Relaxed structures: Fm-3m Cu(111) on I41md NbP(103)

9 cells of Cu(111) on 2 of NbP(103), with [1-32] along [010]; the film is strained by +2.9% and −1.0% in the plane and −0.4% along its normal. The learned potential PET-MAD placed the film on the substrate, for up to three pairs of terminations. DFT then relaxed up to 6 Å on each side of the interface, with the rest of the substrate held and the rest of the film rigid, and the same atoms of each slab alone.

The interface (Cu54Nb20P20), relaxed in r2SCAN+rVV10:
94
Lattice="-6.6686 0 0 -1.6671 -7.5827 0 0 0 35.84" pbc="T T F"
P -4.999 -7.247 6.63
P -1.665 -7.247 6.63
Nb -6.667 -5.372 6.718
Nb -3.333 -5.372 6.718
Nb -6.667 -2.038 7.124
Nb -3.333 -2.038 7.124
P -5 -3.767 7.492
P -1.666 -3.767 7.492
Nb -6.668 -7.454 8.724
Nb -3.334 -7.454 8.724
Nb -6.668 -4.238 9.422
Nb -3.333 -4.238 9.422
P -6.67 -1.672 9.488
P -3.336 -1.672 9.488
P -5.002 -6.06 10.068
P -1.668 -6.06 10.068
Nb -5.001 -2.085 11.324
Nb -1.667 -2.085 11.324
Nb -6.669 -6.426 11.95
Nb -3.334 -6.426 11.95
P -6.669 -3.894 11.955
P -3.334 -3.894 11.955
P -6.668 -0.645 12.586
P -3.335 -0.646 12.588
Nb -4.999 -4.295 13.818
Nb -1.666 -4.297 13.82
P -6.661 -6.11 14.474
P -3.334 -6.104 14.469
Nb -4.999 -1.044 14.484
Nb -1.662 -1.036 14.478
P -6.67 -2.84 15.016
P -3.331 -2.837 15.01
Nb -4.984 -6.541 16.358
Nb -1.661 -6.508 16.363
Nb -1.686 -3.251 16.846
Nb -5.001 -3.23 16.836
P -5.004 -0.712 17.064
P -1.61 -0.728 17.059
P -6.666 -4.96 17.366
P -3.351 -4.951 17.405
Cu -3.157 -0.818 18.777
Cu -6.641 -6.708 18.98
Cu -2.366 -7.498 19.087
Cu -1.771 -5.019 19.126
Cu -5.495 -1.663 19.119
Cu -4.313 -5.873 19.22
Cu -3.585 -3.324 19.194
Cu -1.246 -2.35 19.244
Cu -6.103 -4.039 19.311
Cu -3.833 -7.294 21.14
Cu -1.418 -6.427 21.137
Cu -4.536 -0.49 21.101
Cu -5.72 -5.581 21.214
Cu -3.289 -4.756 21.216
Cu -0.923 -3.869 21.235
Cu -5.1 -3.017 21.227
Cu -2.728 -2.161 21.188
Cu -6.93 -1.328 21.211
Cu -5.303 -6.99 23.218
Cu -2.901 -6.163 23.218
Cu -7.179 -5.303 23.229
Cu -4.761 -4.46 23.239
Cu -2.372 -3.603 23.239
Cu -6.607 -2.772 23.238
Cu -4.196 -1.906 23.225
Cu -1.774 -1.081 23.224
Cu -6.025 -0.227 23.221
Cu -2.529 -7.55 25.268
Cu -6.789 -6.707 25.268
Cu -4.381 -5.864 25.268
Cu -1.973 -5.022 25.268
Cu -6.234 -4.179 25.268
Cu -3.825 -3.337 25.268
Cu -1.417 -2.494 25.268
Cu -5.678 -1.652 25.268
Cu -3.27 -0.809 25.268
Cu -3.975 -7.277 27.288
Cu -1.567 -6.434 27.288
Cu -5.828 -5.592 27.288
Cu -3.42 -4.749 27.288
Cu -1.011 -3.907 27.288
Cu -5.272 -3.064 27.288
Cu -2.864 -2.222 27.288
Cu -0.456 -1.379 27.288
Cu -4.716 -0.537 27.288
Cu -5.424 -7.007 29.299
Cu -3.016 -6.165 29.299
Cu -7.276 -5.322 29.299
Cu -4.868 -4.479 29.299
Cu -2.46 -3.637 29.299
Cu -6.72 -2.794 29.299
Cu -4.312 -1.952 29.299
Cu -1.904 -1.109 29.299
Cu -6.165 -0.267 29.299

The strained slab of Fm-3m Cu(111) alone (Cu54), relaxed in r2SCAN+rVV10:
54
Lattice="-6.6686 0 0 -1.6671 -7.5827 0 0 0 24" pbc="T T F"
Cu -2.349 -7.529 6.929
Cu -6.609 -6.686 6.929
Cu -4.201 -5.844 6.929
Cu -1.793 -5.001 6.929
Cu -6.054 -4.159 6.929
Cu -3.645 -3.316 6.929
Cu -1.237 -2.474 6.929
Cu -5.498 -1.631 6.929
Cu -3.09 -0.789 6.929
Cu -3.812 -7.267 8.942
Cu -8.072 -6.424 8.942
Cu -5.664 -5.582 8.942
Cu -3.256 -4.739 8.942
Cu -7.516 -3.897 8.942
Cu -5.109 -3.054 8.942
Cu -2.7 -2.212 8.942
Cu -6.961 -1.369 8.942
Cu -4.553 -0.526 8.942
Cu -5.284 -6.999 10.979
Cu -2.876 -6.156 10.978
Cu -7.136 -5.313 10.979
Cu -4.728 -4.471 10.978
Cu -2.32 -3.628 10.979
Cu -6.581 -2.787 10.979
Cu -4.173 -1.944 10.979
Cu -1.764 -1.101 10.978
Cu -6.025 -0.259 10.979
Cu -2.489 -7.569 13.012
Cu -6.749 -6.726 13.012
Cu -4.341 -5.883 13.012
Cu -1.933 -5.041 13.012
Cu -6.193 -4.198 13.012
Cu -3.785 -3.356 13.012
Cu -1.377 -2.513 13.012
Cu -5.638 -1.671 13.012
Cu -3.229 -0.828 13.012
Cu -3.935 -7.296 15.032
Cu -1.527 -6.453 15.032
Cu -5.787 -5.611 15.032
Cu -3.379 -4.768 15.032
Cu -0.971 -3.926 15.032
Cu -5.232 -3.083 15.032
Cu -2.824 -2.241 15.032
Cu -0.415 -1.398 15.032
Cu -4.676 -0.556 15.032
Cu -5.383 -7.026 17.042
Cu -2.975 -6.183 17.042
Cu -7.236 -5.341 17.042
Cu -4.828 -4.498 17.042
Cu -2.42 -3.656 17.042
Cu -6.68 -2.813 17.042
Cu -4.272 -1.971 17.042
Cu -1.864 -1.128 17.042
Cu -6.125 -0.286 17.042
